Relaxed point defects in AlLiMgSe3 (Cc)

Each is one defect in a periodic cell, named by the atoms that it adds and removes. Nearby atoms may have rearranged, and its site needn't be the most stable one. Unless it was free, the lattice is the bulk crystal's, which may come from another functional.

One interstitial H atom (Al8HLi8Mg8Se24, charge +1), loosely relaxed in r2SCAN:
49
Lattice="-0.0086 -7.1513 6.6045 -0.0086 7.1513 6.6045 -12.366 0 -0.0268" pbc="T T T"
Se -12.347 -1.071 2.409
Se -6.135 2.511 2.396
Se -8.117 -1.288 2.574
Se -4.208 -1.25 2.55
Se -1.94 2.339 2.597
Se -10.381 2.334 2.796
Al -6.113 -2.393 3.263
Mg -2.084 -2.372 3.337
Li -4.118 1.153 3.326
Li -10.308 -2.329 3.357
Mg -8.073 1.125 3.355
Al -0.078 1.133 3.362
Li -10.277 -4.671 5.329
Se -0.023 -6.067 5.75
Se -6.174 -2.484 5.7
Se -12.352 1.112 5.746
Se -6.162 4.67 5.71
Se -4.22 -5.873 5.845
Se -4.221 1.272 5.839
Se -8.133 -5.878 5.915
Se -10.387 -2.266 5.903
Se -1.953 -2.281 5.9
Se -8.15 1.306 5.907
Se -10.407 4.826 5.872
Se -1.96 4.867 5.923
Al -6.131 -4.741 6.558
Mg -2.1 -4.741 6.627
Al -12.342 -1.178 6.568
Mg -8.218 -1.169 6.625
Li -4.144 -1.13 6.629
Al -6.128 2.407 6.565
Mg -2.106 2.405 6.645
Mg -8.243 5.947 6.605
Al -12.332 5.965 6.559
Li -4.147 6.031 6.642
Li -10.302 2.457 6.768
H -10.479 -4.943 7.929
Se -0.012 -1.07 9.036
Se -6.145 2.499 9.005
Se -4.215 -1.254 9.146
Se -8.116 -1.281 9.189
Se -1.95 2.323 9.207
Se -10.376 2.315 9.322
Al -6.119 -2.383 9.88
Li -4.125 1.147 9.934
Al -12.373 1.173 9.882
Mg -8.149 1.153 9.934
Mg -2.095 -2.351 9.968
Li -10.321 -2.257 9.963

One interstitial H atom (Al8HLi8Mg8Se24, charge -1), loosely relaxed in r2SCAN:
49
Lattice="-0.0086 -7.1513 6.6045 -0.0086 7.1513 6.6045 -12.366 0 -0.0268" pbc="T T T"
H -6.254 0.15 0.627
Se -12.361 -1.057 2.392
Se -6.177 2.433 2.455
Se -4.214 -1.284 2.613
Se -10.38 2.323 2.582
Se -1.943 2.323 2.603
Se -8.161 -1.3 2.67
Li -10.342 -2.445 3.319
Mg -2.064 -2.378 3.344
Al -12.318 1.199 3.257
Al -6.148 -2.399 3.38
Li -4.137 1.127 3.382
Mg -8.241 1.161 3.376
Se -6.177 4.642 5.626
Se -12.351 -6.026 5.688
Se -8.322 -5.752 5.703
Se -4.094 -5.816 5.665
Se -6.172 -2.67 5.742
Se -12.359 1.126 5.698
Se -10.413 -2.264 5.838
Se -1.925 -2.268 5.909
Se -8.124 1.249 5.928
Se -4.197 1.274 5.891
Se -1.931 4.914 5.913
Se -10.263 4.972 5.914
Mg -8.157 -1.276 6.536
Li -4.225 -1.214 6.543
Al -6.138 2.416 6.544
Li -10.3 2.516 6.547
Al -12.266 5.996 6.54
Mg -2.063 -4.732 6.635
Al -12.314 -1.14 6.567
Mg -2.066 2.447 6.611
Al -6.175 -5.437 6.705
Li -10.368 -4.647 6.661
Mg -8.008 6.216 6.71
Li -4.372 6.211 6.708
Se -12.354 -1.072 9.014
Se -6.187 2.521 8.967
Se -8.13 -1.288 9.119
Se -4.219 -1.305 9.088
Se -10.44 2.326 9.062
Se -1.937 2.324 9.173
Al -6.15 -2.422 9.797
Li -4.151 1.137 9.778
Al -12.325 1.205 9.848
Mg -8.274 1.199 9.779
Li -10.282 -2.4 9.999
Mg -2.087 -2.354 9.955

One interstitial H atom (Al16HLi16Mg16Se48, atomic moments summing to 0.5 μB), relaxed in r2SCAN:
97
Lattice="-12.366 7.1513 -0.0268 12.366 7.1513 0.0268 0.0173 7.1513 -13.2089" pbc="T T T"
Mg -2.001 9.56 -13.179
Li 2.065 9.589 -13.194
Li 8.218 13.177 -13.189
Mg -2.072 16.692 -13.207
Li 2.006 16.758 -13.183
H 6.6 14.765 -12.73
Se 0.002 6.065 -10.817
Se -6.177 9.65 -10.807
Se 6.185 9.647 -10.807
Se 0.004 13.217 -10.815
Se 1.961 9.448 -10.669
Se -8.133 13.022 -10.656
Se -4.212 13.022 -10.686
Se 8.165 13.022 -10.659
Se 1.976 16.592 -10.663
Se -1.957 9.439 -10.626
Se 4.236 13.026 -10.631
Se -1.942 16.597 -10.638
Al 0.041 8.326 -9.953
Al -6.141 11.914 -9.967
Al 0.047 15.48 -9.954
Li -4.151 8.282 -9.881
Mg 4.111 8.335 -9.902
Li -10.321 11.863 -9.924
Mg -2.071 11.913 -9.906
Li 2.047 11.868 -9.894
Al 6.227 11.914 -9.949
Mg 10.302 11.907 -9.871
Li -4.139 15.441 -9.913
Mg 4.121 15.484 -9.875
Se -0.006 8.231 -7.514
Se -6.183 11.803 -7.526
Se 6.183 11.809 -7.506
Se 0.001 15.383 -7.512
Se -4.216 8.42 -7.364
Se -10.406 12.001 -7.399
Se 1.971 12.009 -7.368
Se -4.214 15.579 -7.383
Se 4.229 8.422 -7.332
Se -1.944 12 -7.338
Se 10.412 12.007 -7.303
Se 4.23 15.573 -7.306
Al 0.039 5.968 -6.651
Al -6.144 9.54 -6.662
Al 6.219 9.542 -6.653
Al 0.043 13.119 -6.654
Li -4.147 6.001 -6.583
Mg 4.109 5.955 -6.6
Mg -2.075 9.538 -6.594
Mg 10.296 9.54 -6.581
Li -10.325 9.585 -6.612
Li 2.037 9.586 -6.611
Mg 4.114 13.108 -6.571
Li -4.139 13.154 -6.621
Se -0.005 6.066 -4.21
Se -6.19 9.632 -4.222
Se 6.165 9.637 -4.215
Se -0.005 13.218 -4.212
Se -4.23 5.853 -4.056
Se -10.396 9.443 -4.086
Se 1.94 9.456 -4.091
Se -4.219 12.993 -4.099
Se 4.226 5.862 -4.033
Se -1.967 9.443 -4.026
Se 10.417 9.448 -4.008
Se 4.231 13.008 -4.004
Al 0.029 8.333 -3.355
Li 8.215 8.27 -3.387
Al -6.152 11.897 -3.373
Al 0.041 15.482 -3.354
Li 2.039 4.714 -3.279
Mg -2.075 4.761 -3.294
Mg -8.256 8.323 -3.303
Li -4.154 8.278 -3.294
Mg 4.082 8.334 -3.332
Mg -2.074 11.908 -3.295
Li 2.033 11.864 -3.287
Al 6.213 11.885 -3.297
Se 0.008 1.079 -0.911
Se -6.197 4.574 -0.898
Se 6.168 4.652 -0.907
Se -0.017 8.237 -0.913
Se 8.209 8.479 -0.856
Se 1.967 4.857 -0.756
Se -4.227 8.42 -0.768
Se 4.136 8.45 -0.771
Se 1.953 12.009 -0.765
Se -1.949 4.856 -0.726
Se -8.139 8.409 -0.736
Se -1.967 12.011 -0.729
Al -6.155 9.539 -0.065
Mg -8.241 5.93 -0.021
Li -4.173 5.982 -0.009
Al 0.044 5.974 -0.048
Mg 4.115 6 0.008
Al 6.185 9.399 -0.003
Al 0.03 13.119 -0.048
